Relaxed surfaces of CdZnAs4 (F222)

Miller indices refer to the conventional cell with roughly a = 11.3 Å, b = 10.8 Å, c = 4.5 Å. A slab's termination, or an adsorbate's site, needn't be the most stable one. Unless it was free, the lattice is the bulk crystal's, which may come from another functional.

A (010) slab (24 As, 6 Cd and 6 Zn atoms), relaxed in r2SCAN+rVV10 with the first 14 atoms held:
36
Lattice="6.0793 0 0 -2.7057 8.4056 0 0 0 30.5302" pbc="T T F"
Zn 3.883 2.101 12.573
Zn -0.509 6.304 12.573
As 4.249 0.178 14.166
As 3.517 4.025 14.166
As -0.144 4.381 14.166
As -0.875 8.228 14.166
Cd 0.843 2.101 15.265
Cd 2.53 6.304 15.265
As 4.634 1.137 16.365
As 3.132 3.066 16.365
As 0.241 5.34 16.365
As -1.26 7.269 16.365
Zn 3.04 0 17.957
Zn -1.353 4.203 17.957
Zn 0.323 8.404 8.145
As 5.165 2.336 8.689
As -1.794 6.069 8.691
As 2.724 2.209 8.788
As 0.649 6.197 8.788
Cd 6.078 0.001 9.678
Cd 1.686 4.202 10.622
As -0.663 3.178 10.94
As 4.034 5.229 10.942
As 2.28 0.988 10.951
As 1.092 7.42 10.951
As 5.106 2.288 19.548
As 2.678 1.914 19.551
As -1.731 6.078 19.588
As 0.725 6.529 19.583
Cd 0.23 0.078 20.503
Cd 1.473 4.124 20.495
As 3.827 4.946 21.744
As 1.243 7.659 21.74
As 2.33 1.073 21.818
As -0.627 3.129 21.816
Zn -0.493 6.288 22.447

A (100) slab (24 As, 6 Cd and 6 Zn atoms), relaxed in r2SCAN+rVV10:
36
Lattice="4.5287 0 0 0 10.7668 0 0 0 31.3056" pbc="T T F"
Cd 0 0 7.742
As 0.589 4.332 8.883
As 3.94 6.435 8.883
As 1.895 1.179 9.001
As 2.633 9.587 9.001
Zn 3.529 2.95 10.095
Zn 1 7.817 10.095
As 0.508 1.117 11.043
As 4.021 9.65 11.043
As 1.706 4.3 11.077
As 2.822 6.466 11.077
Cd 2.264 0 12.804
Cd 0 5.383 12.864
As 4.018 1.104 14.558
As 2.783 4.287 14.634
As 1.745 6.479 14.634
As 0.511 9.662 14.558
Zn 1.128 2.692 15.653
Zn 3.4 8.075 15.653
As 2.783 1.096 16.671
As 4.018 4.279 16.748
As 0.511 6.488 16.748
As 1.745 9.671 16.671
Cd 0 0 18.441
Cd 2.264 5.383 18.502
As 1.706 1.083 20.228
As 2.822 9.684 20.228
As 0.508 4.267 20.263
As 4.021 6.5 20.263
Zn 3.529 2.434 21.211
Zn 1 8.333 21.211
As 1.895 4.204 22.305
As 2.633 6.563 22.305
As 0.589 1.052 22.423
As 3.94 9.715 22.423
Cd 0 5.383 23.563

A (010) slab (12 As, 3 Cd and 3 Zn atoms), relaxed in r2SCAN+rVV10 with the first 6 atoms held:
18
Lattice="4.5287 0 0 -2.2643 5.6419 0 0 0 28.938" pbc="T T F"
Zn 1.132 2.821 12.573
As -0.517 1.765 14.166
As 2.781 3.877 14.166
Cd 2.264 0 15.265
As 0.517 1.765 16.365
As 1.747 3.877 16.365
Zn -1.132 2.821 8.089
As 1.51 1.604 8.721
As 0.755 4.038 8.721
As 2.678 1.755 10.908
As -0.413 3.887 10.908
Cd 0 0 11.653
Zn -1.132 2.821 18.076
As 1.735 1.732 19.511
As 0.53 3.91 19.511
Cd 0 0 20.883
As 2.761 1.803 21.717
As -0.497 3.839 21.717

A (311) slab (20 As, 5 Cd and 5 Zn atoms), relaxed in r2SCAN+rVV10 with the first 9 atoms held:
30
Lattice="5.8402 0 0 2.6337 8.4285 0 0 0 26.946" pbc="T T F"
As 7.531 7.252 11.373
Zn 2.042 4.114 12.779
As 4.149 5.492 12.959
As 2.87 1.819 13.425
As 5.298 1.894 13.358
Cd 5.84 7.553 13.477
As 5.775 4.15 14.167
Zn 6.127 1.013 15.573
As 2.393 2.39 15.753
As 5.119 3.152 6.9
As 3.036 8.005 7.665
Zn 3.128 2.098 7.772
As 6.461 8.004 7.795
Cd 5.804 5.446 7.918
As 0.752 1.894 8.412
Zn 3.734 7.229 9.893
As 3.278 0.138 10.14
Cd 5.003 2.209 10.575
As 4.648 4.907 10.65
As 7.086 4.98 10.559
Cd 3.923 4.536 16.212
As 6.251 7.286 16.171
As 3.828 7.211 16.346
As 4.07 1.106 17.011
Zn 7.001 6.408 18.395
Cd 1.857 1.603 18.622
As 2.289 4.182 18.695
As 3.36 7.689 18.722
As 4.511 4.166 19.338
As 5.06 6.429 19.899

A (131) slab (20 As, 5 Cd and 5 Zn atoms), relaxed in r2SCAN+rVV10 with the first 9 atoms held:
30
Lattice="6.0793 0 0 -2.5302 8.29 0 0 0 26.7593" pbc="T T F"
As 0.417 7.84 11.172
Cd 2.706 6.392 11.382
As -0.241 1.279 12.648
Zn -0.334 4.644 13.429
As 0.032 7.141 13.467
As 3.693 7.411 13.698
As 1.26 2.746 13.901
Cd 3.549 1.298 14.111
As 4.151 4.475 15.378
As 0.456 3.229 7.089
As 0.866 1.022 7.983
As 3.184 0.874 8.313
As 2.015 4.626 8.323
Zn 0.856 6.752 8.505
Cd 4.396 3.291 8.597
As -1.145 6.38 9.923
Zn 1.438 1.477 10.633
As 1.664 3.983 10.665
As -0.752 4.23 10.982
As 0.87 2.032 16.193
Zn -2.033 7.81 16.249
As 4.507 2.305 16.417
As -0.416 5.909 16.658
Cd 1.932 4.479 16.958
As 2.556 7.649 18.279
Zn -0.431 2.874 18.67
Cd 0.026 8.182 18.814
As -0.835 5.275 18.994
As 2.819 5.423 19.252
As 0.32 0.832 19.737
